Relaxed structures from a DFT study of C on Si's site next to interstitial C in SiC (P63mc); 4H polytype, on the Si site with 4 C at 1.88 to 1.89 Å

They can include metastable forms, forms that only their symmetry keeps from distorting, and reference structures, such as a clean host or a free molecule. Many lattices were held, and may come from another functional. Learned potentials proposed many of the starting structures, and made any amorphous part.

A supercell with the defect (82 C and 79 Si atoms, charge +2), relaxed in r2SCAN:
161
Lattice="-6.1558 10.6622 0 7.6948 -2.6655 -10.0772 -12.3116 -5.3311 0" pbc="T T T"
Si -3.1 -5.335 -10.074
Si -1.563 -2.652 -10.07
Si 4.577 -2.721 -10.069
Si 0.006 0.004 -10.074
Si 3.089 -0.007 -10.069
Si -7.695 2.667 -10.071
Si -4.596 2.731 -10.069
Si -0.092 -5.332 -10.015
Si 1.5 -2.588 -10.014
C -3.58 5.623 -9.67
C -3.243 5.432 -8.253
C -6.167 -5.341 -8.191
C -3.099 -5.331 -8.187
C -7.692 -2.661 -8.19
C -4.626 -2.664 -8.19
C -1.558 -2.652 -8.185
C 4.592 -2.689 -8.188
C 1.5 -2.616 -8.153
C -9.236 0 -8.192
C -6.153 0.01 -8.191
C -3.085 0.012 -8.193
C -0.015 0.023 -8.188
C 3.074 0.003 -8.181
C -10.781 2.66 -8.192
C -7.699 2.668 -8.185
C -4.611 2.701 -8.187
C -1.554 2.682 -8.221
C 1.543 2.666 -8.192
C -6.214 5.344 -8.155
C -0.013 5.335 -8.221
Si -4.632 -6.224 -7.559
Si -6.163 -3.557 -7.562
Si -3.093 -3.552 -7.561
Si -7.693 -0.886 -7.556
Si -4.622 -0.885 -7.562
Si -1.55 -0.874 -7.556
Si 4.61 -0.887 -7.555
Si -9.24 1.773 -7.557
Si -6.161 1.778 -7.555
Si -3.084 1.784 -7.561
Si -0.002 1.795 -7.558
Si 1.539 4.439 -7.56
Si -1.567 4.462 -7.621
Si -0.006 7.107 -7.561
Si -0.034 -3.532 -7.537
Si 1.521 -0.844 -7.532
Si 3.086 1.785 -7.549
Si -7.737 4.437 -7.541
Si -4.716 4.444 -7.513
Si -3.129 7.197 -7.51
C -7.696 -6.22 -5.659
C -6.16 -3.556 -5.665
C -3.078 -3.557 -5.668
C -9.227 -3.546 -5.651
C -10.78 -0.886 -5.67
C -7.695 -0.887 -5.657
C -4.618 -0.888 -5.666
C -1.539 -0.886 -5.663
C -12.316 1.777 -5.671
C -9.235 1.775 -5.664
C -6.152 1.77 -5.656
C -3.079 1.776 -5.668
C -0.005 1.789 -5.668
C -10.775 4.44 -5.665
C -7.695 4.434 -5.658
C -4.623 4.443 -5.652
C -1.568 4.458 -5.715
C -6.154 7.108 -5.657
C 1.536 -0.872 -5.647
C -3.085 7.118 -5.648
Si -4.621 -2.665 -5.069
Si -1.534 -2.668 -5.058
Si -1.546 2.673 -5.054
Si -9.228 5.323 -5.06
Si -0.009 5.333 -5.057
Si -9.229 -5.321 -5.029
Si -6.153 -5.33 -5.045
Si -10.772 -2.66 -5.039
Si -7.686 -2.658 -5.026
Si -9.237 0 -5.04
Si -6.156 -0.011 -5.028
Si -3.079 -0.004 -5.047
Si -0.004 0.012 -5.036
Si -13.842 2.671 -5.031
Si -10.773 2.662 -5.044
Si -7.694 2.656 -5.038
Si -4.615 2.655 -5.033
Si -6.161 5.33 -5.034
Si -3.083 5.337 -5.036
Si -4.624 8.011 -5.027
C -10.767 -2.666 -3.15
C -4.599 -2.677 -3.174
C -12.316 -0.007 -3.165
C -7.682 2.649 -3.151
C -10.769 2.662 -3.155
C -1.538 2.66 -3.16
C -9.199 5.311 -3.175
C -6.132 5.314 -3.155
C -3.067 5.326 -3.154
C -7.661 7.975 -3.174
C -9.219 -5.326 -3.141
C -7.672 -2.657 -3.113
C -9.233 -0.004 -3.148
C -6.149 -0.026 -3.115
C -3.073 -0.02 -3.139
C 0.005 0 -3.15
C -4.606 2.648 -3.146
C -13.838 2.67 -3.145
C -12.294 5.338 -3.137
C -4.602 7.995 -3.147
Si -3.04 -1.818 -2.613
Si -10.72 6.206 -2.614
Si -10.766 -4.441 -2.518
Si -7.686 -4.434 -2.509
Si -12.312 -1.782 -2.525
Si -9.233 -1.775 -2.515
Si -6.116 -1.801 -2.479
Si -13.841 0.889 -2.521
Si -10.776 0.883 -2.527
Si -7.695 0.877 -2.516
Si -4.615 0.874 -2.511
Si -1.534 0.879 -2.523
Si -9.222 3.533 -2.536
Si -6.142 3.537 -2.521
Si -3.07 3.547 -2.52
Si -15.376 3.558 -2.518
Si -12.297 3.558 -2.519
Si -7.659 6.196 -2.543
Si -4.599 6.214 -2.522
Si -6.134 8.885 -2.532
C -10.613 6.317 -0.684
C -9.236 8.695 -0.681
C -10.774 -4.444 -0.623
C -12.327 -1.791 -0.628
C -9.254 -1.763 -0.619
C -1.568 0.834 -0.624
C -13.837 0.904 -0.627
C -10.786 0.896 -0.629
C -7.713 0.891 -0.62
C -4.631 0.858 -0.613
C -9.226 3.545 -0.64
C -6.14 3.533 -0.625
C -3.074 3.546 -0.625
C -15.375 3.563 -0.624
C -12.281 3.612 -0.622
C -7.634 6.183 -0.644
C -4.592 6.215 -0.628
C -13.839 6.252 -0.612
C -6.136 8.879 -0.639
C -6.156 -1.775 -0.435
C -10.273 7.707 -0.382
Si -15.371 0.001 -0.001
Si -12.319 -0.004 -0.002
Si -1.553 2.64 0
Si -16.904 2.659 -0.001
Si -13.834 2.687 0
Si -10.773 2.673 -0.001
Si -9.139 5.29 -0.017
Si -6.107 5.305 -0.002
Si -7.605 7.931 -0.016
Si -6.157 10.651 0
